Relaxed structures from a DFT study of these cases:
- RuO4 adsorbed on a full inhibitor layer of butanethiol (bound by BuSH → C4H9S* + ½ H2; 5.7 per nm²) on bare Ru(0001)
- the reaction [C4H8S]H* + RuO4 → [C4H8S]ORuO2(OH)* at a full inhibitor layer of butanethiol (bound by BuSH → C4H9S* + ½ H2; 5.7 per nm²) on bare Ru(0001)
- the reaction RuO4 → RuO3* + O* at a full inhibitor layer of butanethiol (bound by BuSH → C4H9S* + ½ H2; 5.7 per nm²) on bare Ru(0001)
- the reaction RuO4 → RuO4* (between the inhibitors) at a full inhibitor layer of butanethiol (bound by BuSH → C4H9S* + ½ H2; 5.7 per nm²) on bare Ru(0001)
- RuO4 adsorbed on a full inhibitor layer of butanethiol (bound by BuSH → C4H9S* + ½ H2; 5.7 per nm²), less one molecule per cell, on bare Ru(0001)
- the reaction RuO4 → RuO3* + O* at a full inhibitor layer of butanethiol (bound by BuSH → C4H9S* + ½ H2; 5.7 per nm²), less one molecule per cell, on bare Ru(0001)

They can include metastable forms and reference structures, such as a clean host or a free molecule. Learned potentials proposed many of the starting structures, and made any amorphous part.

A slab (C36H81O4Ru101S9), relaxed in r2SCAN+rVV10 with the first 50 atoms held:
231
Lattice="13.485 0 0 -6.7425 11.6784 0 0 0 30" pbc="T T F"
Ru 0 1.557 6
Ru 2.697 1.557 6
Ru 5.394 1.557 6
Ru 8.091 1.557 6
Ru 10.788 1.557 6
Ru -1.349 3.893 6
Ru 1.348 3.893 6
Ru 4.045 3.893 6
Ru 6.742 3.893 6
Ru 9.439 3.893 6
Ru -2.697 6.229 6
Ru 0 6.229 6
Ru 2.697 6.229 6
Ru 5.394 6.229 6
Ru 8.091 6.229 6
Ru -4.046 8.564 6
Ru -1.349 8.564 6
Ru 1.348 8.564 6
Ru 4.045 8.564 6
Ru 6.742 8.564 6
Ru -5.394 10.9 6
Ru -2.697 10.9 6
Ru 0 10.9 6
Ru 2.697 10.9 6
Ru 5.394 10.9 6
Ru 1.348 0.779 8.126
Ru 4.045 0.779 8.126
Ru 6.742 0.779 8.126
Ru 9.439 0.779 8.126
Ru 12.136 0.779 8.126
Ru 0 3.114 8.126
Ru 2.697 3.114 8.126
Ru 5.394 3.114 8.126
Ru 8.091 3.114 8.126
Ru 10.788 3.114 8.126
Ru -1.349 5.45 8.126
Ru 1.348 5.45 8.126
Ru 4.045 5.45 8.126
Ru 6.742 5.45 8.126
Ru 9.439 5.45 8.126
Ru -2.697 7.786 8.126
Ru 0 7.786 8.126
Ru 2.697 7.786 8.126
Ru 5.394 7.786 8.126
Ru 8.091 7.786 8.126
Ru -4.046 10.121 8.126
Ru -1.349 10.121 8.126
Ru 1.348 10.121 8.126
Ru 4.045 10.121 8.126
Ru 6.742 10.121 8.126
Ru 2.688 1.565 10.242
Ru 5.393 1.555 10.238
Ru 8.093 1.552 10.225
Ru 10.787 1.557 10.237
Ru 6.731 3.903 10.25
Ru 9.449 3.889 10.249
Ru -2.7 6.229 10.232
Ru -0.004 6.22 10.232
Ru 5.393 6.239 10.242
Ru 8.079 6.235 10.247
Ru -4.05 8.572 10.24
Ru -1.339 8.553 10.228
Ru 1.355 8.555 10.249
Ru 4.053 8.564 10.24
Ru -2.708 10.902 10.246
Ru 0.008 10.905 10.239
Ru 2.704 10.9 10.236
Ru 0.012 1.557 10.262
Ru -1.353 3.891 10.252
Ru 1.357 3.882 10.258
Ru 4.041 3.894 10.262
Ru 2.692 6.231 10.272
Ru 6.735 8.567 10.254
Ru -5.392 10.906 10.267
Ru 5.399 10.899 10.26
Ru 4.065 0.777 12.293
Ru 6.777 0.769 12.305
Ru 9.431 0.774 12.285
Ru 12.124 0.78 12.318
Ru 5.4 3.091 12.321
Ru 10.777 3.112 12.325
Ru -0.004 3.151 12.336
Ru 8.082 3.154 12.289
Ru -1.347 5.445 12.304
Ru 4.037 5.431 12.329
Ru 9.453 5.437 12.303
Ru 1.337 5.473 12.312
Ru 6.758 5.451 12.327
Ru -2.685 7.763 12.278
Ru 0.004 7.807 12.311
Ru 2.699 7.768 12.336
Ru 5.419 7.778 12.328
Ru 8.085 7.785 12.315
Ru -4.012 10.123 12.327
Ru -1.337 10.11 12.293
Ru 1.346 10.126 12.312
Ru 4.05 10.119 12.321
Ru 6.752 10.172 12.347
Ru 1.349 0.795 12.351
Ru 2.694 3.131 12.351
S -3.979 8.405 14.033
S 4.078 8.555 14.027
S 5.423 1.421 14.055
S 10.676 1.517 14.066
S -0.229 4.646 14.144
S 7.995 4.619 14.116
S 0.023 9.313 14.057
S 3.597 4.199 14.275
S -5.833 11.251 14.284
H -0.506 1.253 15.311
H 8.731 0.998 15.351
H -2.264 4.451 15.393
H 6.532 8.8 15.457
C 9.794 0.946 15.604
H 6.252 4.055 15.631
H 2.35 5.811 15.625
H -2.023 11.421 15.558
C -0.047 0.335 15.676
C 4.738 0.831 15.667
H 3.705 1.189 15.67
C 7.339 4.027 15.749
H 1.694 4.167 15.711
C -1.22 4.331 15.688
C 2.612 4.755 15.737
H 6.093 7.122 15.689
H -2.692 7.263 15.675
C -3.665 7.757 15.73
H 3.327 11.571 15.695
H 7.657 2.986 15.829
H 0.736 7.843 15.781
C 4.447 8.473 15.832
C 0.159 8.77 15.813
H -1.046 3.28 15.927
H 9.055 6.994 15.88
H 5.903 11.303 15.934
C 5.909 8.136 16.067
H -0.867 8.538 16.115
H 3.77 7.715 16.234
H 4.174 9.441 16.259
H 1.838 9.935 16.453
H 0.309 10.794 16.474
H 1.628 1.336 16.573
H -1 6.274 16.596
H -3.005 9.627 16.573
H 9.958 2.809 16.656
C 0.776 9.832 16.699
H 6.565 0.998 16.785
C 10.15 1.744 16.833
H 7.493 5.892 16.8
C -3.722 8.829 16.796
H -4.71 9.298 16.781
C 0.881 0.583 16.856
C 5.511 1.276 16.889
C 7.829 4.857 16.917
H 8.925 4.88 16.914
C -0.832 5.223 16.851
H 11.219 1.645 17.036
H 5.49 2.364 16.976
H 3.725 3.408 16.964
C 3.414 4.458 16.993
H 4.333 5.054 16.991
H 0.236 5.124 17.055
H -5.304 11.347 17.086
C 6.291 8.256 17.542
H 7.344 7.975 17.647
H 6.214 9.305 17.848
H 8.297 1.445 17.875
H -0.346 2.005 17.908
H -2.679 5.107 17.949
C 9.363 1.269 18.049
H -1.824 11.232 18.017
H 9.482 0.187 18.148
C 4.928 0.641 18.148
C 0.137 1.041 18.109
C -1.625 4.848 18.104
H 0.82 7.348 18.102
H 3.877 0.941 18.243
H -1.6 3.761 18.227
H 5.522 6.343 18.181
H -2.381 7.939 18.216
C -3.437 8.225 18.17
C 0.618 9.51 18.184
H 12.815 0.332 18.336
H 1.723 4.089 18.259
H 6.246 4.327 18.28
C 7.341 4.315 18.26
C 2.634 4.7 18.281
H 2.307 5.743 18.326
H -4.002 7.292 18.275
H 2.345 8.226 18.299
H 7.629 3.267 18.352
H 4.4 7.681 18.442
H -0.45 9.47 18.436
C 5.451 7.394 18.467
C 1.29 8.207 18.585
O 4.058 10.163 18.678
H 1.042 10.329 18.771
H 1.845 1.904 19.135
H 9.783 3.045 19.221
C 1.048 1.178 19.32
C 9.813 1.959 19.328
H -1.141 6.59 19.321
C -3.783 9.154 19.325
H -4.85 9.393 19.323
H -3.233 10.095 19.26
H 6.714 0.618 19.389
C 5.69 0.995 19.419
C 7.89 5.101 19.443
C -1.113 5.5 19.38
H 7.598 6.15 19.395
H 3.786 3.326 19.502
C 3.435 4.361 19.531
H 8.982 5.063 19.467
H 5.77 7.484 19.505
H 1.517 0.222 19.565
H 10.84 1.68 19.58
H 5.737 2.077 19.563
H 4.307 5.01 19.632
H -0.078 5.211 19.579
H 1.245 8.048 19.664
H 0.488 1.501 20.198
H 9.184 1.68 20.175
H -1.714 5.198 20.24
H 5.209 0.564 20.299
H -3.547 8.695 20.286
H 2.832 4.481 20.432
H 7.526 4.696 20.389
Ru 3.912 10.246 20.394
O 2.364 10.867 20.768
O 4.074 8.679 21.043
O 5.133 11.276 20.992

A slab (C36H81Ru100S9), relaxed in r2SCAN+rVV10 with the first 50 atoms held:
226
Lattice="13.485 0 0 -6.7425 11.6784 0 0 0 27.5" pbc="T T F"
Ru 0 1.557 6
Ru 2.697 1.557 6
Ru 5.394 1.557 6
Ru 8.091 1.557 6
Ru 10.788 1.557 6
Ru -1.349 3.893 6
Ru 1.348 3.893 6
Ru 4.045 3.893 6
Ru 6.742 3.893 6
Ru 9.439 3.893 6
Ru -2.697 6.229 6
Ru 0 6.229 6
Ru 2.697 6.229 6
Ru 5.394 6.229 6
Ru 8.091 6.229 6
Ru -4.046 8.564 6
Ru -1.349 8.564 6
Ru 1.348 8.564 6
Ru 4.045 8.564 6
Ru 6.742 8.564 6
Ru -5.394 10.9 6
Ru -2.697 10.9 6
Ru 0 10.9 6
Ru 2.697 10.9 6
Ru 5.394 10.9 6
Ru 1.348 0.779 8.126
Ru 4.045 0.779 8.126
Ru 6.742 0.779 8.126
Ru 9.439 0.779 8.126
Ru 12.136 0.779 8.126
Ru 0 3.114 8.126
Ru 2.697 3.114 8.126
Ru 5.394 3.114 8.126
Ru 8.091 3.114 8.126
Ru 10.788 3.114 8.126
Ru -1.349 5.45 8.126
Ru 1.348 5.45 8.126
Ru 4.045 5.45 8.126
Ru 6.742 5.45 8.126
Ru 9.439 5.45 8.126
Ru -2.697 7.786 8.126
Ru 0 7.786 8.126
Ru 2.697 7.786 8.126
Ru 5.394 7.786 8.126
Ru 8.091 7.786 8.126
Ru -4.046 10.121 8.126
Ru -1.349 10.121 8.126
Ru 1.348 10.121 8.126
Ru 4.045 10.121 8.126
Ru 6.742 10.121 8.126
Ru 2.69 1.569 10.249
Ru 5.395 1.555 10.236
Ru 8.096 1.552 10.233
Ru 10.784 1.555 10.233
Ru -1.348 3.89 10.246
Ru 9.448 3.888 10.246
Ru -2.696 6.23 10.23
Ru 0.001 6.223 10.236
Ru 5.394 6.242 10.241
Ru 8.082 6.236 10.246
Ru -4.044 8.572 10.238
Ru -1.338 8.556 10.242
Ru 4.054 8.563 10.237
Ru -2.705 10.907 10.24
Ru 0.001 10.901 10.242
Ru 2.7 10.898 10.241
Ru 0.014 1.554 10.264
Ru 1.362 3.887 10.262
Ru 4.039 3.893 10.265
Ru 6.731 3.901 10.251
Ru 2.697 6.231 10.264
Ru 1.35 8.55 10.254
Ru 6.736 8.569 10.265
Ru -5.39 10.909 10.262
Ru 5.395 10.902 10.259
Ru 6.785 0.745 12.317
Ru 1.359 0.787 12.348
Ru 4.07 0.774 12.298
Ru 9.422 0.766 12.305
Ru 12.123 0.781 12.317
Ru -0.009 3.131 12.321
Ru 5.403 3.094 12.316
Ru 10.783 3.129 12.317
Ru 8.082 3.155 12.288
Ru -1.336 5.43 12.282
Ru 4.046 5.423 12.324
Ru 9.462 5.436 12.301
Ru 1.317 5.49 12.321
Ru 6.757 5.453 12.321
Ru -2.691 7.761 12.286
Ru 0.017 7.808 12.34
Ru 2.685 7.772 12.326
Ru 5.421 7.777 12.333
Ru 8.082 7.785 12.318
Ru -4.009 10.118 12.324
Ru -1.31 10.108 12.304
Ru 1.346 10.142 12.267
Ru 4.048 10.118 12.317
Ru 6.752 10.177 12.345
Ru 2.701 3.137 12.365
S -3.998 8.464 14.028
S 4.06 8.562 14.012
S 5.435 1.397 14.061
S 10.667 1.565 14.052
S 8.004 4.636 14.103
S -0.093 4.656 14.124
S 3.655 4.229 14.3
S -0.544 9.019 14.266
S -5.848 11.285 14.298
H 1.724 9.732 14.93
H -0.516 1.369 15.223
H -1.693 6.099 15.181
H -2.096 4.388 15.401
C 0.723 9.815 15.363
H 0.463 10.876 15.408
H 8.83 1.126 15.522
C -1.294 5.127 15.471
H 2.59 6.08 15.473
H 6.44 8.655 15.524
H -1.833 11.296 15.536
C -0.006 0.504 15.645
H 6.26 4.067 15.612
C 4.846 0.703 15.668
H 3.79 0.979 15.718
C 9.909 1.129 15.694
C 7.346 4.087 15.739
C 2.758 5.025 15.708
H 1.788 4.532 15.77
H -2.516 7.947 15.8
C -3.6 8.088 15.789
C 4.326 8.744 15.832
H 10.226 0.096 15.866
H 7.697 3.061 15.872
H -4.093 7.132 15.983
H 4.2 9.81 16.042
H 5.987 11.485 16.039
H 5.73 7.166 16.11
C 5.702 8.255 16.229
H 1.643 1.696 16.308
H 3.521 8.19 16.321
H -5.074 9.399 16.645
H -3.47 10.087 16.551
C 0.991 0.913 16.719
H 9.844 3.019 16.708
H 7.399 5.992 16.732
H 1.039 8.134 16.667
C 0.641 9.155 16.731
H 6.688 0.991 16.751
C 10.323 2.041 16.829
H 11.401 2.219 16.783
C -0.64 5.168 16.832
H 0.144 5.934 16.836
C -4.015 9.163 16.772
C 5.617 1.195 16.876
C 7.786 4.978 16.882
H 8.88 5.064 16.888
H 4.524 5.313 16.916
H 1.641 0.067 16.968
H 5.517 2.281 16.959
H -0.141 4.213 17.037
C 3.551 4.811 16.987
H -0.416 9.049 17.012
H 3.769 3.739 17.088
H 2.427 10.034 17.56
H -2.166 6.403 17.7
C 6.069 8.657 17.657
H 6.213 9.745 17.695
H -0.308 2.281 17.752
C 1.367 9.939 17.817
H 0.972 10.96 17.834
H -2.417 4.687 17.937
C -1.65 5.467 17.934
H 7.04 8.216 17.899
C 0.322 1.42 17.993
H -1.516 11.125 18.069
C 5.105 0.534 18.152
H 4.027 0.715 18.222
H 8.884 1.244 18.213
C 9.962 1.442 18.187
H 6.224 4.315 18.207
C 7.313 4.431 18.226
H 1.808 4.843 18.244
C 2.81 5.283 18.236
H 2.659 6.369 18.184
C -3.739 8.714 18.207
H 10.448 0.463 18.279
H -2.662 8.542 18.33
H -0.355 0.649 18.383
H 7.718 3.421 18.362
H -4.217 7.742 18.375
H 4.844 7.17 18.634
H 4.104 8.767 18.593
H 2.03 2.558 18.665
C 5.053 8.238 18.709
C 1.328 1.822 19.062
H -5.281 9.924 19.142
H 1.624 8.297 19.213
C 1.217 9.311 19.195
H -3.678 10.653 19.17
H 9.846 3.287 19.325
C -1.003 5.563 19.309
H 7.257 6.304 19.318
H -0.261 6.366 19.336
C -4.216 9.709 19.257
H 6.866 0.851 19.384
H 1.907 0.961 19.402
C 5.79 1.041 19.414
C 10.352 2.32 19.367
H 11.428 2.511 19.377
C 7.714 5.314 19.399
H 8.799 5.456 19.431
H 5.65 2.119 19.528
C 3.527 4.913 19.528
H 0.162 9.247 19.48
H 3.635 3.828 19.613
H -0.489 4.632 19.566
H 4.531 5.341 19.574
H 5.419 8.437 19.719
H 0.841 2.262 19.935
H 1.735 9.891 19.962
H -1.741 5.761 20.089
H 5.392 0.553 20.306
H 10.087 1.849 20.316
H -4.057 9.327 20.268
H 7.406 4.88 20.352
H 2.978 5.261 20.405

A slab (C36H81O4Ru101S9, net moment 0.7 μB), relaxed in r2SCAN+rVV10 with the first 50 atoms held:
231
Lattice="13.485 0 0 -6.7425 11.6784 0 0 0 30" pbc="T T F"
Ru 0 1.557 6
Ru 2.697 1.557 6
Ru 5.394 1.557 6
Ru 8.091 1.557 6
Ru 10.788 1.557 6
Ru -1.349 3.893 6
Ru 1.348 3.893 6
Ru 4.045 3.893 6
Ru 6.742 3.893 6
Ru 9.439 3.893 6
Ru -2.697 6.229 6
Ru 0 6.229 6
Ru 2.697 6.229 6
Ru 5.394 6.229 6
Ru 8.091 6.229 6
Ru -4.046 8.564 6
Ru -1.349 8.564 6
Ru 1.348 8.564 6
Ru 4.045 8.564 6
Ru 6.742 8.564 6
Ru -5.394 10.9 6
Ru -2.697 10.9 6
Ru 0 10.9 6
Ru 2.697 10.9 6
Ru 5.394 10.9 6
Ru 1.348 0.779 8.126
Ru 4.045 0.779 8.126
Ru 6.742 0.779 8.126
Ru 9.439 0.779 8.126
Ru 12.136 0.779 8.126
Ru 0 3.114 8.126
Ru 2.697 3.114 8.126
Ru 5.394 3.114 8.126
Ru 8.091 3.114 8.126
Ru 10.788 3.114 8.126
Ru -1.349 5.45 8.126
Ru 1.348 5.45 8.126
Ru 4.045 5.45 8.126
Ru 6.742 5.45 8.126
Ru 9.439 5.45 8.126
Ru -2.697 7.786 8.126
Ru 0 7.786 8.126
Ru 2.697 7.786 8.126
Ru 5.394 7.786 8.126
Ru 8.091 7.786 8.126
Ru -4.046 10.121 8.126
Ru -1.349 10.121 8.126
Ru 1.348 10.121 8.126
Ru 4.045 10.121 8.126
Ru 6.742 10.121 8.126
Ru 2.688 1.566 10.246
Ru 5.391 1.557 10.239
Ru 8.096 1.551 10.23
Ru 10.784 1.554 10.234
Ru -1.353 3.891 10.243
Ru 9.449 3.889 10.247
Ru -2.7 6.226 10.225
Ru -0.003 6.22 10.241
Ru 5.393 6.238 10.242
Ru -4.047 8.571 10.24
Ru -1.345 8.552 10.238
Ru 1.353 8.555 10.247
Ru 4.055 8.565 10.238
Ru -2.71 10.904 10.241
Ru 0.007 10.9 10.235
Ru 2.703 10.897 10.225
Ru 0.014 1.555 10.271
Ru 1.362 3.884 10.264
Ru 4.04 3.891 10.265
Ru 6.729 3.902 10.253
Ru 2.695 6.227 10.257
Ru 8.083 6.235 10.251
Ru 6.739 8.567 10.267
Ru -5.392 10.909 10.263
Ru 5.397 10.897 10.26
Ru 4.064 0.773 12.299
Ru 6.78 0.76 12.303
Ru 9.422 0.76 12.293
Ru 12.126 0.772 12.315
Ru -0.008 3.126 12.325
Ru 5.401 3.091 12.328
Ru 8.081 3.148 12.294
Ru 10.781 3.111 12.319
Ru -1.342 5.429 12.28
Ru 4.035 5.425 12.327
Ru 9.457 5.437 12.31
Ru 1.31 5.474 12.327
Ru 6.762 5.455 12.325
Ru -2.688 7.76 12.278
Ru 0.028 7.788 12.322
Ru 2.695 7.767 12.32
Ru 5.417 7.775 12.332
Ru 8.087 7.787 12.328
Ru -4.01 10.116 12.327
Ru -1.324 10.129 12.292
Ru 1.309 10.117 12.291
Ru 4.039 10.113 12.317
Ru 6.749 10.171 12.349
Ru 1.354 0.782 12.356
Ru 2.698 3.128 12.363
S 10.667 1.554 14.034
S -3.942 8.502 14.029
S 4.052 8.556 14.008
S 5.439 1.394 14.06
S 8.039 4.648 14.093
S -0.088 4.741 14.122
S -0.031 9.326 14.107
S 3.667 4.18 14.273
S -5.889 11.288 14.31
H -1.192 6.557 15.199
H -0.3 1.506 15.278
H -2.08 5.035 15.415
H 8.803 1.368 15.483
C -1.099 5.51 15.493
H 6.44 8.529 15.528
H 1.903 9.581 15.491
H 0.851 11.002 15.545
C -0.096 0.497 15.638
C 0.872 9.913 15.617
H -1.907 11.384 15.609
C 4.843 0.796 15.704
C 9.877 1.321 15.688
H 1.75 4.322 15.691
H 6.352 4.381 15.732
C 2.736 4.782 15.75
H 2.619 5.866 15.668
H -2.278 8.448 15.699
H 3.805 1.141 15.75
C 7.441 4.321 15.815
C -3.358 8.286 15.761
C 4.326 8.585 15.825
H 5.701 11.645 15.773
H 5.72 6.968 15.885
H 10.131 0.303 16
H 7.715 3.286 16.025
H -3.543 7.232 15.982
H 4.22 9.623 16.149
C 5.694 8.031 16.159
H 3.517 7.998 16.266
H 10.04 3.347 16.357
H -3.764 10.246 16.535
H 7.755 6.299 16.6
H 1.727 0.885 16.717
C 10.319 2.346 16.703
H -5.1 9.129 16.687
H 6.695 0.926 16.796
H 11.408 2.338 16.786
C -4.013 9.206 16.767
C 0.715 0.514 16.926
C 5.662 1.282 16.88
H 5.705 2.375 16.873
H 9.09 5.195 16.884
C -0.481 5.344 16.86
C 7.997 5.266 16.865
H 0.5 5.827 16.887
H 0.208 8.3 16.865
C 0.247 9.396 16.893
H 3.597 3.261 16.987
C 3.46 4.349 17.014
H 4.465 4.784 17.031
H -0.791 9.744 16.955
H -0.316 4.281 17.063
H -5.915 11.175 17.31
H -0.017 2.409 17.609
C 6.018 8.231 17.635
H -1.461 7.015 17.789
H 7.023 7.85 17.823
H -2.372 5.525 17.865
H 6.052 9.302 17.851
C 0.067 1.387 17.997
H 8.602 2.106 17.975
C -1.362 5.938 17.953
C 9.694 2.046 18.063
H 2.029 9.436 18.11
C 1.016 9.851 18.132
H 1.15 10.939 18.097
C 5.058 0.81 18.201
H 12.53 1.036 18.171
C 7.435 4.905 18.244
H 6.344 4.979 18.211
C -3.566 8.851 18.185
H -2.475 8.924 18.247
H -1.757 11.395 18.196
H 9.921 1.011 18.329
H 4.027 1.177 18.268
H 1.723 4.251 18.275
C 2.71 4.722 18.291
H 2.536 5.804 18.311
H 4.886 6.505 18.275
O 4.242 10.74 18.34
H 7.654 3.852 18.438
H -3.806 7.8 18.379
H 4.047 8.031 18.536
C 5.026 7.548 18.563
H 10.049 4.02 18.88
H -3.953 10.782 19.088
H 1.869 1.715 19.159
C 10.195 2.976 19.154
C 0.832 1.401 19.311
H 11.26 2.815 19.329
C -0.815 5.673 19.348
H 7.646 6.782 19.344
H -5.287 9.644 19.255
C -4.199 9.73 19.252
H 6.87 0.875 19.397
C 5.853 1.274 19.413
H 5.923 2.364 19.44
C 7.966 5.742 19.401
H 9.058 5.734 19.433
C 0.32 9.452 19.426
H -0.74 4.601 19.542
H 0.184 6.099 19.467
H 0.176 8.37 19.472
H -0.665 9.919 19.509
H 3.613 3.217 19.564
C 3.448 4.296 19.553
H 4.423 4.782 19.632
H 5.362 7.574 19.6
H 0.839 0.411 19.771
H 0.375 2.089 20.026
Ru 4.5 10.632 20.048
H 9.686 2.793 20.101
H -1.456 6.107 20.118
H -3.847 9.456 20.248
H 5.385 0.947 20.343
H 0.913 9.742 20.292
O 6.088 10.054 20.323
H 2.879 4.553 20.448
H 7.612 5.344 20.353
O 11.052 0.514 20.712
O 3.362 9.549 20.719

A slab (C36H81O4Ru101S9), relaxed in r2SCAN+rVV10 with the first 50 atoms held:
231
Lattice="13.485 0 0 -6.7425 11.6784 0 0 0 30" pbc="T T F"
Ru 0 1.557 6
Ru 2.697 1.557 6
Ru 5.394 1.557 6
Ru 8.091 1.557 6
Ru 10.788 1.557 6
Ru -1.349 3.893 6
Ru 1.348 3.893 6
Ru 4.045 3.893 6
Ru 6.742 3.893 6
Ru 9.439 3.893 6
Ru -2.697 6.229 6
Ru 0 6.229 6
Ru 2.697 6.229 6
Ru 5.394 6.229 6
Ru 8.091 6.229 6
Ru -4.046 8.564 6
Ru -1.349 8.564 6
Ru 1.348 8.564 6
Ru 4.045 8.564 6
Ru 6.742 8.564 6
Ru -5.394 10.9 6
Ru -2.697 10.9 6
Ru 0 10.9 6
Ru 2.697 10.9 6
Ru 5.394 10.9 6
Ru 1.348 0.779 8.126
Ru 4.045 0.779 8.126
Ru 6.742 0.779 8.126
Ru 9.439 0.779 8.126
Ru 12.136 0.779 8.126
Ru 0 3.114 8.126
Ru 2.697 3.114 8.126
Ru 5.394 3.114 8.126
Ru 8.091 3.114 8.126
Ru 10.788 3.114 8.126
Ru -1.349 5.45 8.126
Ru 1.348 5.45 8.126
Ru 4.045 5.45 8.126
Ru 6.742 5.45 8.126
Ru 9.439 5.45 8.126
Ru -2.697 7.786 8.126
Ru 0 7.786 8.126
Ru 2.697 7.786 8.126
Ru 5.394 7.786 8.126
Ru 8.091 7.786 8.126
Ru -4.046 10.121 8.126
Ru -1.349 10.121 8.126
Ru 1.348 10.121 8.126
Ru 4.045 10.121 8.126
Ru 6.742 10.121 8.126
Ru 2.693 1.565 10.226
Ru 5.41 1.571 10.231
Ru 8.079 1.557 10.22
Ru 10.796 1.554 10.216
Ru 4.053 3.884 10.243
Ru 6.73 3.876 10.231
Ru -0.011 6.22 10.22
Ru 2.698 6.235 10.243
Ru 5.397 6.23 10.206
Ru 8.087 6.241 10.233
Ru -1.357 8.558 10.25
Ru 1.357 8.554 10.245
Ru 4.055 8.567 10.237
Ru 0.01 10.908 10.247
Ru 2.703 10.895 10.221
Ru -0.01 1.563 10.279
Ru -1.349 3.884 10.27
Ru 1.335 3.88 10.256
Ru 9.432 3.886 10.263
Ru -2.707 6.237 10.251
Ru -4.054 8.57 10.251
Ru 6.772 8.566 10.293
Ru -5.375 10.891 10.28
Ru -2.708 10.894 10.251
Ru 5.398 10.917 10.281
Ru 4.062 0.794 12.247
Ru 9.447 0.762 12.229
Ru 6.73 5.439 12.244
Ru 1.33 0.828 12.316
Ru 6.781 0.758 12.339
Ru 2.703 3.117 12.318
Ru 8.091 3.107 12.34
Ru 10.78 3.125 12.307
Ru 4.037 5.427 12.274
Ru 9.456 5.416 12.304
Ru -1.326 5.46 12.31
Ru 1.374 5.478 12.301
Ru -2.648 7.746 12.328
Ru 0.006 7.8 12.288
Ru 2.705 7.78 12.303
Ru 5.361 7.781 12.302
Ru -1.314 10.1 12.29
Ru 1.361 10.073 12.296
Ru 4.045 10.081 12.32
Ru 6.749 10.118 12.321
Ru 5.387 3.103 12.387
Ru -0.065 3.178 12.384
Ru 12.17 0.738 12.535
Ru 8.007 7.746 12.543
Ru -4.007 10.241 12.529
S -3.961 8.549 13.992
S 10.558 1.444 14.061
S 2.759 4.701 14.057
S 7.895 5.983 14.097
S 0.208 9.186 14.144
S 0.193 0.269 14.245
S 4.26 8.66 14.181
S -2.777 11.39 14.245
O 6.93 0.591 14.284
O 5.343 3.041 14.344
O 8.193 3.147 14.32
S -0.595 4.626 14.354
Ru 6.814 2.224 15.105
H 9.07 0.113 15.347
H 3.419 1.772 15.319
H -2.68 5.376 15.29
H 1.702 7.718 15.327
H 6.253 4.842 15.358
H 6.327 8.485 15.365
H 10.937 3.632 15.478
H 5.656 10.09 15.515
C 10.053 0.52 15.6
C 3.315 0.732 15.64
H -0.903 1.996 15.555
C -1.998 4.57 15.573
C 6.87 5.702 15.623
C 0.779 8.229 15.614
C 5.413 9.031 15.598
C -0.002 1.407 15.722
H 0.852 2.085 15.682
H 3.692 6.074 15.738
H 6.211 6.568 15.699
H 4.018 11.372 15.686
H 2.261 0.496 15.752
C 3.364 5.031 15.764
H 0.002 7.475 15.77
C -4.327 8.786 15.783
H 4.239 4.384 15.857
H -4.709 9.808 15.865
H 8.344 8.094 16
H -2.325 9.234 16.407
H -2.734 7.529 16.484
H 1.8 9.808 16.637
H 5.169 0.321 16.663
H 9.319 2.232 16.656
H 8.341 4.606 16.724
H 1.48 5.431 16.719
C -3.127 8.536 16.669
C 10.006 1.398 16.83
O 6.854 2.199 16.819
H 1.981 3.751 16.796
C 0.968 9.121 16.824
C 4.107 0.438 16.904
C 2.349 4.782 16.859
C 7.676 5.462 16.878
H 4.437 7.659 16.942
C -0.054 0.606 17.01
H 10.989 1.831 17.029
C -1.422 4.771 16.967
H -0.851 5.708 16.994
C 4.852 8.673 16.958
H 0.079 9.746 16.972
H -5.96 11.574 17.039
H 5.778 11.676 17.031
H 8.318 6.325 17.088
H -0.694 3.98 17.178
H 4.017 9.339 17.204
H -2.964 11.166 17.336
H 4.329 2.476 17.481
H 8.567 0.152 17.81
H 6.711 8.026 17.824
C 3.967 1.55 17.936
H 6.287 4.219 17.93
H -3.126 5.676 17.918
H 2.126 7.67 17.899
C 9.532 0.611 18.046
H 10.343 3.931 17.959
C 5.923 8.755 18.046
H 6.406 9.735 18.013
C -2.485 4.8 18.062
C 6.756 5.197 18.07
H 5.95 5.938 18.079
C 1.239 8.287 18.072
C -3.514 8.687 18.14
H 2.908 1.704 18.176
H 0.854 2.147 18.197
C 2.975 5.023 18.232
H 0.408 7.585 18.211
H 3.493 11.468 18.24
C -0.004 1.472 18.264
H -0.889 2.113 18.303
H 3.396 6.034 18.261
H -4.072 9.622 18.275
H 3.823 4.346 18.37
H -4.209 7.886 18.416
H -1.632 9.499 18.821
H -1.744 7.743 18.945
H 5.816 1.149 18.966
H 8.636 2.256 19.107
C -2.305 8.673 19.06
C 4.756 1.264 19.205
H 2.302 9.766 19.245
C 9.382 1.478 19.286
H 1.134 5.527 19.257
C 1.431 9.114 19.334
H 1.593 3.833 19.408
H 8.311 4.506 19.412
C 1.985 4.853 19.374
C 7.497 5.234 19.399
C 5.365 8.505 19.439
H 0.971 0.006 19.532
C 0.081 0.643 19.538
C -1.892 4.825 19.464
H 4.887 7.524 19.505
H 0.566 9.752 19.528
H 10.325 1.963 19.554
H -1.244 5.693 19.608
H 7.935 6.22 19.581
H 5.95 11.672 19.643
H 4.406 0.347 19.688
H -1.284 3.937 19.653
H 4.611 9.253 19.698
H 4.66 2.078 19.928
H 9.053 0.89 20.146
H -2.591 8.763 20.11
H -2.673 4.865 20.227
H 6.831 5.006 20.234
H 1.58 8.474 20.207
H 6.149 8.545 20.198
H 2.45 5.061 20.34
H 0.133 1.278 20.425
